Relaxed surfaces of CoRu7 (P-6m2)

Miller indices refer to the conventional cell with roughly a = 5.4 Å, c = 4.2 Å. A slab's termination, or an adsorbate's site, needn't be the most stable one. Unless it was free, the lattice is the bulk crystal's, which may come from another functional.

A (0001) slab with C added as an adsorbate (CCo12Ru84, net moment 0.2 μB), relaxed in r2SCAN with the first 48 atoms held:
97
Lattice="-10.736 0 0 -5.368 -9.2977 0 0 0 24.9793" pbc="T T F"
Ru -14.764 -8.523 6.018
Ru -12.076 -8.523 6.018
Ru -9.396 -8.523 6.018
Ru -6.708 -8.523 6.018
Ru -13.42 -6.206 6.013
Ru -10.736 -6.204 6.034
Ru -8.052 -6.206 6.013
Ru -5.368 -6.204 6.034
Ru -12.08 -3.874 6.018
Ru -9.392 -3.874 6.018
Ru -6.712 -3.874 6.018
Ru -4.024 -3.874 6.018
Ru -10.736 -1.557 6.013
Ru -8.052 -1.555 6.034
Ru -5.368 -1.557 6.013
Ru -2.684 -1.555 6.034
Ru -12.075 -6.975 8.056
Ru -9.397 -6.975 8.056
Ru -6.707 -6.975 8.056
Ru -4.029 -6.975 8.056
Ru -10.736 -4.656 8.055
Ru -5.368 -4.656 8.055
Co -8.052 -4.649 8.052
Co -2.684 -4.649 8.052
Ru -9.391 -2.326 8.056
Ru -6.713 -2.326 8.056
Ru -4.023 -2.326 8.056
Ru -1.345 -2.326 8.056
Ru -8.052 -0.007 8.055
Co -5.368 -0.001 8.052
Ru -2.684 -0.007 8.055
Co 0 -0.001 8.052
Ru -14.8 -8.544 10.184
Ru -12.04 -8.544 10.184
Ru -9.432 -8.544 10.184
Ru -6.672 -8.544 10.184
Ru -13.42 -6.155 10.184
Ru -10.736 -6.2 10.184
Ru -8.052 -6.155 10.184
Ru -5.368 -6.2 10.184
Ru -12.116 -3.895 10.184
Ru -9.356 -3.895 10.184
Ru -6.748 -3.895 10.184
Ru -3.988 -3.895 10.184
Ru -8.052 -1.551 10.184
Ru -2.684 -1.551 10.184
Ru -10.736 -1.506 10.184
Ru -5.368 -1.506 10.184
Ru -13.42 -9.293 12.312
Ru -8.051 -9.294 12.322
Ru -14.761 -6.978 12.309
Ru -12.078 -6.977 12.308
Ru -9.393 -6.979 12.314
Ru -6.71 -6.979 12.314
Co -13.42 -4.652 12.305
Ru -10.736 -4.644 12.316
Co -8.053 -4.648 12.312
Ru -5.368 -4.644 12.316
Ru -12.077 -2.328 12.323
Ru -9.397 -2.326 12.316
Ru -6.706 -2.327 12.315
Ru -4.025 -2.328 12.322
Co -10.735 -0.001 12.307
Co -5.368 -0.002 12.308
Ru -14.793 -8.535 14.436
Ru -12.045 -8.535 14.435
Ru -9.428 -8.536 14.446
Ru -6.674 -8.537 14.446
Ru -13.42 -6.16 14.427
Ru -10.736 -6.198 14.404
Ru -8.051 -6.155 14.427
Ru -5.366 -6.198 14.405
Ru -12.111 -3.891 14.445
Ru -9.359 -3.887 14.435
Ru -6.744 -3.888 14.435
Ru -3.992 -3.892 14.444
Ru -10.734 -1.508 14.443
Ru -8.051 -1.548 14.407
Ru -5.368 -1.507 14.442
Ru -2.682 -1.549 14.394
Co -16.057 -9.269 16.455
Ru -13.419 -9.272 16.473
Co -10.782 -9.269 16.453
Ru -8.051 -9.194 16.548
Ru -14.734 -6.981 16.472
Ru -12.105 -6.98 16.47
Ru -9.376 -6.971 16.467
Ru -6.728 -6.972 16.467
Co -13.421 -4.705 16.454
Ru -10.736 -4.638 16.469
Co -8.051 -4.642 16.455
Ru -5.367 -4.639 16.469
Ru -11.994 -2.374 16.548
Ru -4.111 -2.375 16.546
Ru -9.408 -2.327 16.471
Ru -6.697 -2.327 16.471
C -2.686 -1.546 17.519

A (0001) slab with C added as an adsorbate (CCo12Ru84, net moment 0.8 μB), relaxed in r2SCAN with the first 48 atoms held:
97
Lattice="-10.736 0 0 -5.368 -9.2977 0 0 0 24.9793" pbc="T T F"
Ru -13.42 -9.271 6.025
Co -10.736 -9.294 6.036
Ru -8.052 -9.271 6.025
Co -5.368 -9.294 6.036
Ru -14.735 -6.984 6.025
Ru -12.105 -6.984 6.025
Ru -9.367 -6.984 6.025
Ru -6.737 -6.984 6.025
Ru -10.736 -4.622 6.025
Co -8.052 -4.645 6.036
Ru -5.368 -4.622 6.025
Co -2.684 -4.645 6.036
Ru -12.051 -2.336 6.025
Ru -9.421 -2.336 6.025
Ru -6.683 -2.336 6.025
Ru -4.053 -2.336 6.025
Ru -14.796 -8.536 8.057
Ru -12.044 -8.536 8.057
Ru -9.428 -8.536 8.057
Ru -6.676 -8.536 8.057
Ru -13.42 -6.153 8.061
Ru -10.736 -6.196 8.088
Ru -8.052 -6.153 8.061
Ru -5.368 -6.196 8.088
Ru -12.112 -3.887 8.057
Ru -9.36 -3.887 8.057
Ru -6.744 -3.887 8.057
Ru -3.992 -3.887 8.057
Ru -10.736 -1.504 8.061
Ru -8.052 -1.548 8.088
Ru -5.368 -1.504 8.061
Ru -2.684 -1.548 8.088
Ru -12.078 -6.973 10.184
Ru -9.394 -6.973 10.184
Ru -6.71 -6.973 10.184
Ru -4.026 -6.973 10.184
Ru -10.736 -4.648 10.184
Co -8.052 -4.649 10.184
Ru -5.368 -4.648 10.184
Co -2.684 -4.649 10.184
Ru -9.394 -2.325 10.184
Ru -6.71 -2.325 10.184
Ru -4.026 -2.325 10.184
Ru -1.342 -2.325 10.184
Ru -8.052 0.001 10.184
Co -5.368 0 10.184
Ru -2.684 0.001 10.184
Co 0 0 10.184
Ru -14.797 -8.543 12.315
Ru -12.041 -8.542 12.323
Ru -9.429 -8.542 12.325
Ru -6.674 -8.542 12.315
Ru -13.419 -6.155 12.318
Ru -10.735 -6.2 12.29
Ru -8.053 -6.154 12.319
Ru -5.368 -6.198 12.305
Ru -12.116 -3.895 12.311
Ru -9.356 -3.895 12.311
Ru -6.747 -3.892 12.316
Ru -3.989 -3.893 12.315
Ru -10.736 -1.503 12.313
Ru -8.05 -1.549 12.29
Ru -5.368 -1.504 12.327
Ru -2.686 -1.548 12.291
Co -5.368 -9.293 14.442
Ru -12.073 -6.966 14.442
Ru -9.397 -6.965 14.443
Ru -6.706 -6.972 14.433
Ru -4.028 -6.973 14.433
Ru -10.736 -4.652 14.435
Ru -5.367 -4.652 14.435
Co -8.049 -4.649 14.441
Co -2.686 -4.649 14.441
Ru -9.391 -2.325 14.433
Ru -6.72 -2.328 14.44
Ru -4.014 -2.328 14.44
Ru -1.343 -2.326 14.433
Ru -8.06 -0.01 14.44
Co -5.366 0 14.438
Ru -2.673 -0.009 14.441
Ru -14.763 -8.528 16.478
Ru -12.172 -8.469 16.547
Ru -6.708 -8.527 16.48
Ru -13.417 -6.196 16.481
Ru -10.735 -6.156 16.462
Ru -8.054 -6.197 16.482
Ru -5.367 -6.202 16.457
Ru -12.08 -3.875 16.476
Ru -9.391 -3.875 16.476
Ru -6.714 -3.873 16.48
Ru -4.02 -3.872 16.481
Ru -5.368 -1.659 16.548
Ru -10.736 -1.552 16.478
Ru -8.091 -1.574 16.46
Ru -2.645 -1.574 16.461
Ru -9.299 -8.47 16.551
C -10.737 -9.296 17.508
